Relaxed structures from a DFT study of interstitial W inside the layer in free-standing monolayer WSe2 (2H) under 2% biaxial tension

They can include metastable forms and reference structures, such as a clean host or a free molecule. Learned potentials proposed many of the starting structures, and made any amorphous part.

A slab (Se72W37, charge +2), relaxed in HSE06:
109
Lattice="20.1177 0 0 -10.0589 17.4225 0 0 0 19" pbc="T T F"
Se 0.001 2.145 7.818
Se -1.684 5.069 7.771
Se 1.686 5.069 7.771
Se 0.001 7.85 7.847
Se -1.67 10.656 7.845
Se 1.671 10.656 7.845
Se -3.284 13.493 7.846
Se 0 13.531 7.844
Se 3.285 13.493 7.845
Se -4.787 16.34 7.76
Se 4.788 16.34 7.76
Se -8.128 16.367 7.835
Se 8.129 16.367 7.835
Se 3.253 1.875 7.935
Se 6.707 1.935 7.864
Se 10.059 1.946 7.855
Se 13.411 1.935 7.863
Se 16.865 1.875 7.935
Se 5.029 4.828 7.867
Se 8.384 4.845 7.862
Se 11.735 4.845 7.862
Se 15.089 4.828 7.867
Se 6.72 7.745 7.855
Se 10.059 7.747 7.857
Se 13.399 7.745 7.855
Se -3.383 7.797 7.859
Se 3.385 7.797 7.859
Se -5.028 10.643 7.85
Se 5.029 10.643 7.85
Se 8.39 10.657 7.862
Se 11.728 10.657 7.862
Se -6.621 13.511 7.857
Se 6.621 13.511 7.856
Se 10.059 13.607 7.875
Se -1.62 16.436 7.852
Se 1.621 16.436 7.851
W 10.059 0.005 9.5
W 1.4 0.755 9.5
W 18.718 0.755 9.5
W 5.023 2.886 9.5
W 8.384 2.904 9.5
W 11.734 2.904 9.5
W 15.095 2.886 9.5
W -1.629 3.321 9.5
W 1.63 3.321 9.5
W 6.703 5.812 9.5
W 10.059 5.814 9.5
W 13.415 5.812 9.5
W -3.361 5.866 9.5
W 0.001 5.943 9.5
W 3.362 5.866 9.5
W 5.057 8.731 9.5
W 8.387 8.715 9.5
W 11.731 8.715 9.5
W 15.062 8.731 9.5
W -1.687 8.756 9.499
W 1.688 8.756 9.5
W -6.688 11.601 9.5
W -3.334 11.588 9.5
W 0.001 11.613 9.499
W 3.335 11.588 9.5
W 6.689 11.601 9.5
W 10.059 11.646 9.5
W -8.279 14.46 9.5
W -4.91 14.475 9.5
W -1.643 14.493 9.5
W 1.644 14.493 9.499
W 4.91 14.475 9.5
W 8.279 14.46 9.5
W -6.321 17.152 9.5
W 6.321 17.152 9.5
W -3.277 17.395 9.5
W 3.278 17.395 9.5
Se 3.253 1.875 11.065
Se 6.707 1.935 11.136
Se 10.059 1.946 11.144
Se 13.411 1.935 11.136
Se 16.865 1.875 11.064
Se 5.029 4.828 11.133
Se 8.384 4.844 11.138
Se 11.735 4.844 11.138
Se 15.09 4.828 11.133
Se 6.72 7.745 11.145
Se 10.059 7.747 11.142
Se 13.399 7.745 11.144
Se -3.383 7.797 11.14
Se 3.384 7.797 11.141
Se -5.027 10.643 11.149
Se 5.028 10.643 11.149
Se 8.39 10.657 11.137
Se 11.728 10.657 11.137
Se -6.621 13.51 11.143
Se 6.622 13.511 11.143
Se 10.059 13.607 11.125
Se -1.62 16.436 11.148
Se 1.621 16.436 11.148
Se 0 2.145 11.181
Se -1.685 5.069 11.228
Se 1.685 5.069 11.228
Se 0 7.85 11.152
Se -1.669 10.656 11.154
Se 1.671 10.656 11.154
Se -3.284 13.493 11.154
Se 0.001 13.531 11.155
Se 3.285 13.493 11.154
Se -4.787 16.341 11.24
Se 4.787 16.341 11.24
Se -8.129 16.367 11.164
Se 8.13 16.367 11.165

A slab (Se72W37, charge +1, net moment 1 μB), relaxed in HSE06:
109
Lattice="20.1177 0 0 -10.0589 17.4225 0 0 0 19" pbc="T T F"
Se 0.001 2.211 7.82
Se -1.687 5.093 7.772
Se 1.687 5.092 7.773
Se 0 7.868 7.847
Se -5.027 10.644 7.85
Se 5.027 10.644 7.85
Se -1.671 10.668 7.846
Se 1.672 10.668 7.846
Se -3.293 13.5 7.848
Se 0 13.54 7.845
Se 3.294 13.5 7.847
Se -4.819 16.339 7.764
Se 4.82 16.339 7.764
Se 3.246 1.87 7.934
Se 6.695 1.93 7.867
Se 10.059 1.94 7.857
Se 13.423 1.93 7.866
Se 16.872 1.87 7.933
Se 5.023 4.827 7.868
Se 8.381 4.835 7.864
Se 11.737 4.835 7.864
Se 15.095 4.827 7.867
Se 6.716 7.737 7.857
Se 10.059 7.734 7.858
Se 13.402 7.737 7.857
Se -3.383 7.81 7.857
Se 3.384 7.809 7.858
Se 8.383 10.635 7.862
Se 11.736 10.635 7.863
Se -6.633 13.505 7.853
Se 6.633 13.504 7.852
Se 10.059 13.553 7.875
Se -8.207 16.365 7.862
Se -1.631 16.439 7.855
Se 1.632 16.439 7.855
Se 8.207 16.365 7.862
W 10.059 0.002 9.5
W 1.361 0.792 9.5
W 18.758 0.793 9.5
W 5.012 2.886 9.5
W 8.381 2.895 9.5
W 11.738 2.896 9.5
W 15.107 2.886 9.499
W -1.645 3.344 9.499
W 1.645 3.344 9.5
W 6.7 5.804 9.5
W 10.059 5.803 9.5
W 13.418 5.804 9.5
W -3.365 5.883 9.499
W 3.365 5.883 9.5
W 0 5.968 9.5
W 5.055 8.733 9.5
W 8.386 8.699 9.5
W 11.733 8.699 9.5
W 15.063 8.733 9.5
W -1.687 8.769 9.5
W 1.688 8.769 9.5
W -6.686 11.591 9.5
W -3.338 11.594 9.5
W 0 11.623 9.5
W 3.339 11.594 9.5
W 6.686 11.591 9.5
W 10.059 11.606 9.5
W -8.301 14.426 9.5
W 8.301 14.426 9.5
W -4.924 14.475 9.5
W -1.648 14.496 9.5
W 1.649 14.496 9.5
W 4.925 14.474 9.499
W -6.361 17.147 9.5
W 6.363 17.147 9.499
W -3.296 17.391 9.5
W 3.297 17.391 9.5
Se 3.246 1.87 11.067
Se 6.695 1.93 11.134
Se 10.06 1.94 11.143
Se 13.424 1.93 11.133
Se 16.873 1.87 11.066
Se 5.023 4.827 11.133
Se 8.381 4.835 11.136
Se 11.738 4.835 11.136
Se 15.095 4.827 11.132
Se 6.716 7.737 11.143
Se 10.059 7.734 11.142
Se 13.403 7.737 11.143
Se -3.383 7.809 11.142
Se 3.384 7.809 11.142
Se -5.027 10.644 11.15
Se 5.027 10.644 11.15
Se 8.382 10.635 11.138
Se 11.736 10.635 11.138
Se -6.633 13.505 11.147
Se 6.633 13.505 11.147
Se 10.059 13.553 11.125
Se -8.206 16.365 11.138
Se -1.631 16.439 11.145
Se 1.632 16.439 11.145
Se 8.207 16.365 11.137
Se 0.001 2.211 11.181
Se -1.687 5.092 11.227
Se 1.687 5.093 11.228
Se 0 7.868 11.153
Se -1.671 10.668 11.153
Se 1.672 10.668 11.153
Se -3.293 13.5 11.152
Se 0 13.54 11.155
Se 3.294 13.5 11.152
Se -4.819 16.339 11.236
Se 4.82 16.339 11.236

A slab (Se72W37), relaxed in HSE06:
109
Lattice="20.1177 0 0 -10.0589 17.4225 0 0 0 19" pbc="T T F"
Se 0 2.256 7.827
Se -1.689 5.107 7.773
Se 1.691 5.106 7.774
Se 0.001 7.877 7.846
Se -5.028 10.65 7.847
Se 5.029 10.649 7.847
Se -1.672 10.676 7.847
Se 1.673 10.676 7.847
Se -3.304 13.504 7.849
Se 0.001 13.545 7.846
Se 3.305 13.504 7.849
Se 10.059 13.496 7.85
Se -4.842 16.338 7.766
Se 4.842 16.338 7.766
Se 3.247 1.868 7.932
Se 6.689 1.927 7.868
Se 10.059 1.935 7.858
Se 13.429 1.927 7.867
Se 16.87 1.868 7.932
Se 5.02 4.829 7.868
Se 8.379 4.829 7.865
Se 11.739 4.829 7.865
Se 15.098 4.829 7.867
Se 6.713 7.733 7.859
Se 10.059 7.725 7.857
Se 13.406 7.734 7.858
Se -3.384 7.82 7.856
Se 3.385 7.819 7.857
Se 8.376 10.622 7.866
Se 11.742 10.622 7.865
Se -6.664 13.512 7.863
Se 6.665 13.513 7.863
Se -8.272 16.369 7.878
Se -1.639 16.439 7.858
Se 1.64 16.438 7.858
Se 8.274 16.37 7.878
W 10.059 -0.001 9.5
W 1.343 0.805 9.5
W 18.773 0.807 9.501
W 5.007 2.887 9.5
W 8.378 2.89 9.5
W 11.74 2.89 9.5
W 15.111 2.888 9.499
W -1.662 3.356 9.499
W 1.662 3.355 9.5
W 6.698 5.8 9.5
W 10.059 5.797 9.5
W 13.421 5.8 9.499
W -3.367 5.897 9.499
W 3.368 5.897 9.5
W 0 5.981 9.499
W 5.054 8.74 9.5
W 8.386 8.686 9.5
W 11.732 8.686 9.499
W 15.065 8.74 9.499
W -1.687 8.777 9.499
W 1.688 8.777 9.499
W -6.68 11.59 9.499
W -3.342 11.596 9.499
W 0.001 11.63 9.499
W 3.343 11.596 9.5
W 6.681 11.59 9.5
W 10.059 11.585 9.5
W 8.379 14.4 9.5
W 11.74 14.4 9.5
W -4.937 14.477 9.5
W -1.653 14.495 9.5
W 1.654 14.495 9.5
W 4.938 14.477 9.5
W -6.392 17.137 9.5
W 6.391 17.137 9.5
W -3.309 17.389 9.5
W 3.31 17.388 9.5
Se 3.247 1.868 11.068
Se 6.689 1.927 11.132
Se 10.059 1.935 11.142
Se 13.43 1.927 11.132
Se 16.87 1.869 11.068
Se 5.02 4.829 11.131
Se 8.379 4.829 11.134
Se 11.74 4.83 11.134
Se 15.098 4.83 11.131
Se 6.713 7.734 11.141
Se 10.06 7.725 11.143
Se 13.406 7.734 11.14
Se -3.383 7.82 11.141
Se 3.384 7.82 11.142
Se 8.376 10.622 11.134
Se 11.743 10.622 11.134
Se -6.663 13.512 11.136
Se -3.304 13.504 11.15
Se 6.665 13.512 11.137
Se -8.272 16.369 11.122
Se -1.639 16.438 11.142
Se 1.64 16.438 11.142
Se 8.273 16.369 11.122
Se -0.001 2.257 11.173
Se -1.69 5.107 11.225
Se 1.69 5.107 11.225
Se 0.001 7.877 11.151
Se -5.028 10.649 11.151
Se 5.029 10.649 11.152
Se -1.672 10.676 11.151
Se 1.673 10.676 11.152
Se 0 13.545 11.153
Se 3.305 13.504 11.15
Se 10.06 13.496 11.151
Se -4.841 16.338 11.234
Se 4.842 16.338 11.234

A slab (Se72W37, charge -1, net moment 1 μB), relaxed in r2SCAN+rVV10:
109
Lattice="20.191 0 0 -10.0955 17.4859 0 0 0 19" pbc="T T F"
Se -0.007 2.263 7.824
Se -1.683 5.139 7.768
Se 1.705 5.123 7.765
Se -3.388 7.872 7.847
Se -5.047 10.701 7.847
Se -1.679 10.73 7.843
Se 1.677 10.719 7.844
Se 5.048 10.687 7.846
Se -3.325 13.566 7.846
Se -0.008 13.599 7.843
Se -4.873 16.413 7.761
Se 4.856 16.388 7.758
Se 3.263 1.888 7.928
Se 6.71 1.942 7.864
Se 10.099 1.945 7.856
Se 13.487 1.916 7.873
Se 16.941 1.868 7.927
Se 11.801 4.844 7.865
Se 5.043 4.853 7.865
Se 8.419 4.85 7.864
Se 15.187 4.855 7.879
Se 3.397 7.849 7.855
Se 6.743 7.765 7.856
Se 10.106 7.756 7.857
Se 13.464 7.766 7.858
Se 0.001 7.912 7.852
Se 8.412 10.666 7.864
Se 11.788 10.67 7.862
Se -6.691 13.574 7.857
Se 3.312 13.555 7.852
Se 6.68 13.555 7.853
Se 10.09 13.561 7.853
Se -8.318 16.44 7.869
Se 8.295 16.424 7.886
Se -1.655 16.505 7.857
Se 1.633 16.494 7.851
W 10.091 0.001 9.5
W 1.336 0.815 9.5
W 18.838 0.815 9.5
W 5.024 2.906 9.5
W 8.409 2.903 9.5
W 11.789 2.896 9.5
W 15.18 2.888 9.5
W -1.669 3.383 9.5
W 1.664 3.375 9.5
W 6.729 5.827 9.5
W 10.11 5.817 9.5
W 13.484 5.827 9.5
W 3.382 5.919 9.5
W -3.332 5.961 9.5
W 0.017 5.998 9.5
W 8.421 8.722 9.5
W 11.783 8.729 9.5
W -5.064 8.783 9.5
W -1.701 8.83 9.5
W 1.697 8.815 9.5
W 5.074 8.771 9.5
W -6.707 11.646 9.5
W 3.353 11.638 9.5
W 6.706 11.634 9.5
W 10.101 11.637 9.5
W -3.355 11.653 9.5
W -0.002 11.68 9.5
W 8.381 14.447 9.5
W -4.964 14.545 9.5
W 4.96 14.528 9.5
W 11.79 14.47 9.5
W -1.668 14.554 9.5
W 1.646 14.553 9.5
W -6.427 17.208 9.5
W 6.395 17.205 9.5
W 3.317 17.41 9.5
W -3.333 17.46 9.5
Se 3.263 1.888 11.071
Se 6.71 1.941 11.136
Se 10.099 1.945 11.143
Se 13.487 1.916 11.127
Se 16.941 1.868 11.073
Se 11.801 4.844 11.135
Se 5.043 4.853 11.134
Se 8.419 4.85 11.135
Se 15.187 4.855 11.121
Se 3.397 7.849 11.145
Se 6.743 7.765 11.144
Se 10.106 7.756 11.143
Se 13.464 7.766 11.142
Se 0.001 7.912 11.148
Se 8.412 10.666 11.136
Se 11.788 10.67 11.138
Se -6.691 13.574 11.142
Se 3.312 13.555 11.148
Se 6.68 13.555 11.147
Se 10.09 13.561 11.147
Se -8.318 16.44 11.13
Se 8.294 16.424 11.114
Se -1.655 16.505 11.143
Se 1.633 16.494 11.149
Se -0.007 2.263 11.176
Se -1.683 5.139 11.232
Se 1.705 5.123 11.235
Se -3.388 7.872 11.153
Se -5.048 10.702 11.153
Se -1.679 10.73 11.157
Se 1.678 10.719 11.156
Se 5.048 10.687 11.154
Se -3.325 13.566 11.154
Se -0.008 13.599 11.157
Se -4.873 16.413 11.238
Se 4.856 16.388 11.242

A slab (Se72W37, charge -1, net moment 1 μB), relaxed in r2SCAN+rVV10:
109
Lattice="20.191 0 0 -10.0955 17.4859 0 0 0 19" pbc="T T F"
Se 0.002 2.286 7.797
Se -1.702 5.088 7.786
Se 1.705 5.088 7.786
Se 0.002 7.882 7.848
Se -5.043 10.691 7.846
Se -1.675 10.709 7.846
Se 1.679 10.709 7.846
Se 5.046 10.691 7.846
Se -3.315 13.559 7.846
Se 0.002 13.594 7.844
Se 3.318 13.559 7.847
Se -8.274 16.427 7.833
Se -4.863 16.414 7.767
Se 4.865 16.413 7.768
Se 8.276 16.428 7.834
Se 3.306 1.881 7.937
Se 6.724 1.94 7.862
Se 10.096 1.946 7.853
Se 13.469 1.94 7.862
Se 16.887 1.88 7.938
Se 5.044 4.856 7.861
Se 8.412 4.855 7.863
Se 11.781 4.855 7.863
Se 15.149 4.857 7.861
Se -3.391 7.841 7.854
Se 3.394 7.841 7.854
Se 6.738 7.771 7.857
Se 10.097 7.766 7.856
Se 13.455 7.771 7.856
Se 8.41 10.677 7.862
Se 11.783 10.676 7.862
Se -6.681 13.568 7.862
Se 6.684 13.569 7.863
Se 10.097 13.577 7.855
Se -1.643 16.502 7.855
Se 1.646 16.502 7.855
W 10.097 0.004 9.5
W 1.255 0.72 9.5
W 18.935 0.722 9.5
W 5.045 2.91 9.5
W 8.416 2.907 9.5
W 11.777 2.907 9.5
W 15.147 2.911 9.5
W -1.686 3.299 9.5
W 1.687 3.299 9.5
W 6.726 5.83 9.5
W 10.097 5.828 9.5
W 13.467 5.83 9.5
W -3.383 5.915 9.5
W 3.386 5.914 9.5
W 0.001 5.975 9.5
W 8.417 8.733 9.5
W 11.776 8.734 9.5
W -5.066 8.773 9.5
W -1.691 8.8 9.5
W 1.693 8.8 9.5
W 5.068 8.773 9.5
W -6.703 11.639 9.499
W -3.351 11.642 9.5
W 3.354 11.642 9.5
W 6.706 11.639 9.5
W 10.097 11.647 9.5
W 0.002 11.67 9.5
W -4.951 14.542 9.499
W 4.954 14.542 9.5
W 8.395 14.483 9.5
W 11.8 14.482 9.5
W -1.658 14.551 9.5
W 1.66 14.551 9.5
W -6.429 17.216 9.499
W 6.43 17.216 9.5
W -3.317 17.456 9.5
W 3.319 17.456 9.5
Se 3.305 1.88 11.062
Se 6.724 1.939 11.138
Se 10.096 1.946 11.146
Se 13.469 1.94 11.138
Se 16.886 1.881 11.062
Se 5.044 4.856 11.139
Se 8.412 4.854 11.137
Se 11.781 4.855 11.137
Se 15.149 4.857 11.138
Se -3.391 7.841 11.145
Se 3.393 7.841 11.146
Se 6.738 7.771 11.143
Se 10.097 7.766 11.144
Se 13.455 7.771 11.143
Se 8.41 10.676 11.138
Se 11.784 10.676 11.138
Se -6.681 13.568 11.137
Se 6.684 13.569 11.138
Se 10.097 13.577 11.145
Se -1.643 16.502 11.144
Se 1.645 16.502 11.145
Se 0 2.287 11.203
Se -1.702 5.088 11.213
Se 1.704 5.088 11.213
Se 0.001 7.881 11.152
Se -5.043 10.691 11.153
Se -1.676 10.709 11.153
Se 1.678 10.709 11.154
Se 5.046 10.691 11.154
Se -3.315 13.559 11.153
Se 0.001 13.594 11.155
Se 3.318 13.559 11.153
Se -8.274 16.426 11.166
Se -4.863 16.414 11.231
Se 4.864 16.413 11.233
Se 8.276 16.428 11.167

A slab (Se72W37, charge -1, net moment 3 μB), relaxed in r2SCAN+rVV10:
109
Lattice="20.191 0 0 -10.0955 17.4859 0 0 0 19" pbc="T T F"
Se 0.001 2.229 7.827
Se -1.689 5.117 7.765
Se 1.69 5.116 7.766
Se -1.675 10.713 7.842
Se 1.676 10.713 7.842
Se -6.635 13.543 7.832
Se 6.637 13.544 7.832
Se -3.301 13.551 7.849
Se 0.001 13.586 7.841
Se 3.303 13.551 7.849
Se -4.838 16.392 7.758
Se 4.839 16.392 7.757
Se 3.255 1.869 7.931
Se 6.712 1.92 7.872
Se 10.096 1.944 7.857
Se 13.48 1.921 7.871
Se 16.936 1.869 7.931
Se 5.022 4.849 7.877
Se 8.405 4.846 7.866
Se 11.787 4.846 7.865
Se 15.17 4.85 7.876
Se -3.39 7.849 7.851
Se 3.391 7.849 7.851
Se 6.739 7.765 7.856
Se 10.096 7.762 7.862
Se 13.453 7.765 7.856
Se 0.001 7.901 7.854
Se -5.043 10.683 7.851
Se 5.045 10.683 7.851
Se 8.416 10.683 7.861
Se 11.777 10.683 7.861
Se 10.096 13.637 7.901
Se -8.239 16.42 7.866
Se 8.24 16.421 7.866
Se -1.633 16.491 7.851
Se 1.634 16.492 7.851
W 1.355 0.789 9.5
W 18.836 0.789 9.5
W 5.02 2.889 9.5
W 8.407 2.897 9.5
W 11.784 2.897 9.5
W 15.171 2.889 9.5
W -1.656 3.363 9.5
W 1.657 3.363 9.5
W 6.721 5.828 9.5
W 10.096 5.817 9.5
W 13.471 5.828 9.5
W -3.346 5.931 9.5
W 3.346 5.931 9.5
W 0.001 5.983 9.5
W 8.413 8.738 9.5
W 11.779 8.738 9.5
W -1.7 8.814 9.5
W 1.701 8.814 9.5
W 5.069 8.765 9.5
W 15.123 8.765 9.5
W -6.707 11.639 9.5
W -3.345 11.637 9.5
W 3.347 11.637 9.5
W 6.709 11.64 9.5
W 0.001 11.668 9.5
W 10.096 11.652 9.5
W -8.264 14.475 9.5
W -4.944 14.526 9.5
W -1.645 14.547 9.5
W 1.647 14.547 9.5
W 4.945 14.526 9.5
W 8.266 14.476 9.5
W -6.376 17.211 9.5
W 6.377 17.211 9.5
W -3.31 17.418 9.5
W 3.311 17.419 9.5
W 0.001 17.482 9.5
Se 3.255 1.869 11.07
Se 6.712 1.92 11.129
Se 10.096 1.944 11.143
Se 13.48 1.921 11.128
Se 16.936 1.869 11.069
Se 5.022 4.849 11.123
Se 8.405 4.846 11.135
Se 11.787 4.846 11.135
Se 15.17 4.85 11.124
Se -3.39 7.849 11.149
Se 3.391 7.849 11.149
Se 6.739 7.765 11.144
Se 10.096 7.762 11.138
Se 13.453 7.765 11.144
Se 0.001 7.901 11.146
Se -5.043 10.683 11.149
Se 5.045 10.683 11.149
Se 8.416 10.683 11.139
Se 11.777 10.683 11.139
Se 10.096 13.637 11.099
Se -8.239 16.42 11.134
Se 8.24 16.421 11.134
Se -1.633 16.491 11.149
Se 1.634 16.492 11.149
Se 0 2.228 11.173
Se -1.689 5.117 11.235
Se 1.689 5.116 11.235
Se -1.675 10.713 11.158
Se 1.676 10.713 11.159
Se -6.635 13.543 11.168
Se 6.637 13.544 11.168
Se -3.301 13.551 11.151
Se 0.001 13.586 11.16
Se 3.303 13.551 11.151
Se -4.838 16.392 11.243
Se 4.839 16.392 11.242

A slab (Se72W37, charge -1, net moment 1 μB), relaxed in HSE06:
109
Lattice="20.1177 0 0 -10.0589 17.4225 0 0 0 19" pbc="T T F"
Se -0.008 2.269 7.837
Se -1.676 5.131 7.772
Se 1.698 5.114 7.771
Se -3.376 7.849 7.847
Se 5.028 10.643 7.849
Se -5.031 10.659 7.85
Se -1.674 10.69 7.846
Se 1.67 10.678 7.847
Se -3.314 13.511 7.849
Se -0.012 13.544 7.845
Se -4.853 16.344 7.767
Se 4.827 16.315 7.763
Se 16.886 1.848 7.934
Se 3.243 1.873 7.935
Se 6.686 1.928 7.869
Se 10.061 1.93 7.861
Se 13.435 1.896 7.878
Se 5.025 4.83 7.871
Se 8.389 4.825 7.868
Se 11.76 4.818 7.868
Se 15.137 4.833 7.886
Se 6.718 7.73 7.86
Se 10.069 7.719 7.861
Se 13.415 7.73 7.861
Se 3.386 7.822 7.858
Se 0.002 7.889 7.852
Se 8.379 10.616 7.869
Se 11.746 10.622 7.866
Se -6.67 13.519 7.863
Se 3.295 13.497 7.854
Se 6.654 13.498 7.858
Se 10.052 13.496 7.854
Se -8.287 16.374 7.882
Se -1.65 16.438 7.86
Se 1.62 16.423 7.852
Se 8.255 16.357 7.899
W 1.334 0.818 9.5
W 18.763 0.815 9.5
W 5.006 2.889 9.501
W 8.378 2.885 9.501
W 11.745 2.878 9.5
W 15.121 2.868 9.5
W -1.67 3.379 9.5
W 1.662 3.368 9.5
W 6.705 5.799 9.501
W 10.075 5.788 9.5
W 13.436 5.799 9.5
W -3.316 5.95 9.499
W 3.373 5.901 9.5
W 0.016 5.988 9.5
W -5.046 8.749 9.5
W 5.057 8.736 9.5
W 8.391 8.68 9.5
W 11.741 8.687 9.5
W -1.694 8.798 9.5
W 1.69 8.784 9.5
W -6.683 11.597 9.5
W -3.345 11.607 9.5
W -0.004 11.634 9.5
W 3.339 11.589 9.5
W 6.678 11.583 9.5
W 10.063 11.582 9.5
W 8.355 14.379 9.5
W 11.738 14.404 9.501
W -4.945 14.484 9.501
W -1.664 14.495 9.5
W 1.635 14.492 9.5
W 4.936 14.463 9.5
W -6.402 17.143 9.501
W 6.36 17.138 9.5
W 3.293 17.331 9.5
W -3.319 17.391 9.501
W -0.007 17.415 9.5
Se 16.886 1.848 11.066
Se 3.243 1.873 11.067
Se 6.686 1.928 11.133
Se 10.062 1.93 11.14
Se 13.435 1.896 11.122
Se 5.025 4.83 11.131
Se 8.389 4.825 11.133
Se 11.76 4.818 11.132
Se 15.137 4.834 11.114
Se 6.718 7.73 11.141
Se 10.07 7.719 11.14
Se 13.416 7.73 11.139
Se 3.386 7.822 11.143
Se 0.001 7.888 11.148
Se 8.379 10.616 11.132
Se 11.746 10.621 11.135
Se -6.67 13.518 11.138
Se 3.295 13.497 11.146
Se 6.654 13.498 11.142
Se 10.052 13.496 11.147
Se -8.287 16.374 11.119
Se -1.65 16.438 11.141
Se 1.62 16.423 11.149
Se 8.254 16.357 11.101
Se -0.009 2.269 11.163
Se -1.676 5.131 11.227
Se 1.698 5.114 11.229
Se -3.376 7.848 11.152
Se 5.027 10.643 11.152
Se -5.031 10.658 11.151
Se -1.674 10.689 11.154
Se 1.67 10.678 11.153
Se -3.314 13.511 11.152
Se -0.012 13.544 11.155
Se -4.853 16.344 11.234
Se 4.827 16.315 11.237

A slab (Se72W37, charge -1, net moment 1 μB), relaxed in HSE06:
109
Lattice="20.1177 0 0 -10.0589 17.4225 0 0 0 19" pbc="T T F"
Se 0.002 2.287 7.809
Se -1.697 5.076 7.791
Se 1.699 5.076 7.791
Se 0.001 7.855 7.85
Se -5.025 10.649 7.848
Se -1.67 10.668 7.849
Se 1.671 10.668 7.85
Se -3.302 13.504 7.848
Se 0.001 13.541 7.847
Se -4.84 16.345 7.771
Se 4.842 16.345 7.774
Se -8.24 16.362 7.843
Se 8.24 16.361 7.845
Se 3.29 1.866 7.944
Se 6.7 1.929 7.865
Se 10.059 1.934 7.857
Se 13.419 1.928 7.866
Se 16.831 1.864 7.945
Se 5.026 4.836 7.865
Se 8.381 4.833 7.866
Se 11.737 4.832 7.866
Se 15.093 4.834 7.865
Se 6.713 7.738 7.861
Se 10.059 7.732 7.859
Se 13.405 7.738 7.86
Se -3.38 7.813 7.856
Se 3.381 7.813 7.857
Se 5.026 10.649 7.85
Se 8.376 10.63 7.866
Se 11.741 10.63 7.865
Se -6.658 13.515 7.865
Se 3.303 13.505 7.85
Se 6.659 13.515 7.868
Se 10.058 13.514 7.857
Se -1.636 16.437 7.857
Se 1.638 16.437 7.859
W 1.255 0.722 9.499
W 18.862 0.724 9.501
W 5.029 2.896 9.499
W 8.384 2.892 9.5
W 11.734 2.892 9.5
W 15.09 2.896 9.501
W -1.685 3.292 9.501
W 1.686 3.291 9.499
W 6.701 5.804 9.501
W 10.059 5.802 9.5
W 13.417 5.804 9.499
W -3.375 5.895 9.499
W 3.375 5.895 9.5
W 0 5.96 9.5
W 5.049 8.739 9.501
W 8.386 8.695 9.5
W 11.732 8.695 9.499
W 15.069 8.739 9.499
W -1.685 8.767 9.499
W 1.686 8.767 9.5
W -6.678 11.591 9.499
W -3.339 11.596 9.499
W 0 11.625 9.5
W 3.34 11.596 9.501
W 6.679 11.591 9.501
W 10.059 11.595 9.5
W 8.368 14.417 9.501
W 11.75 14.417 9.499
W -4.93 14.481 9.498
W -1.652 14.494 9.499
W 1.652 14.494 9.501
W 4.931 14.481 9.502
W -6.402 17.149 9.498
W 6.402 17.149 9.502
W -3.301 17.389 9.499
W 0 17.421 9.5
W 3.302 17.389 9.501
Se 3.288 1.864 11.054
Se 6.7 1.928 11.134
Se 10.059 1.934 11.143
Se 13.418 1.929 11.135
Se 16.829 1.866 11.056
Se 5.025 4.835 11.135
Se 8.381 4.832 11.134
Se 11.737 4.833 11.134
Se 15.093 4.836 11.135
Se 6.713 7.738 11.14
Se 10.06 7.732 11.141
Se 13.406 7.738 11.139
Se -3.381 7.813 11.142
Se 3.381 7.813 11.143
Se 0 7.855 11.15
Se -5.026 10.649 11.15
Se 8.377 10.63 11.135
Se 11.742 10.63 11.133
Se -1.671 10.668 11.15
Se -6.658 13.515 11.132
Se -3.303 13.505 11.149
Se 6.659 13.515 11.135
Se 10.06 13.514 11.143
Se -1.637 16.437 11.141
Se 1.637 16.437 11.143
Se -0.002 2.288 11.191
Se -1.698 5.077 11.209
Se 1.698 5.075 11.209
Se 5.026 10.649 11.152
Se 1.671 10.668 11.151
Se 0 13.541 11.152
Se 3.302 13.504 11.152
Se -4.841 16.345 11.225
Se 4.84 16.345 11.229
Se -8.239 16.36 11.155
Se 8.241 16.363 11.157
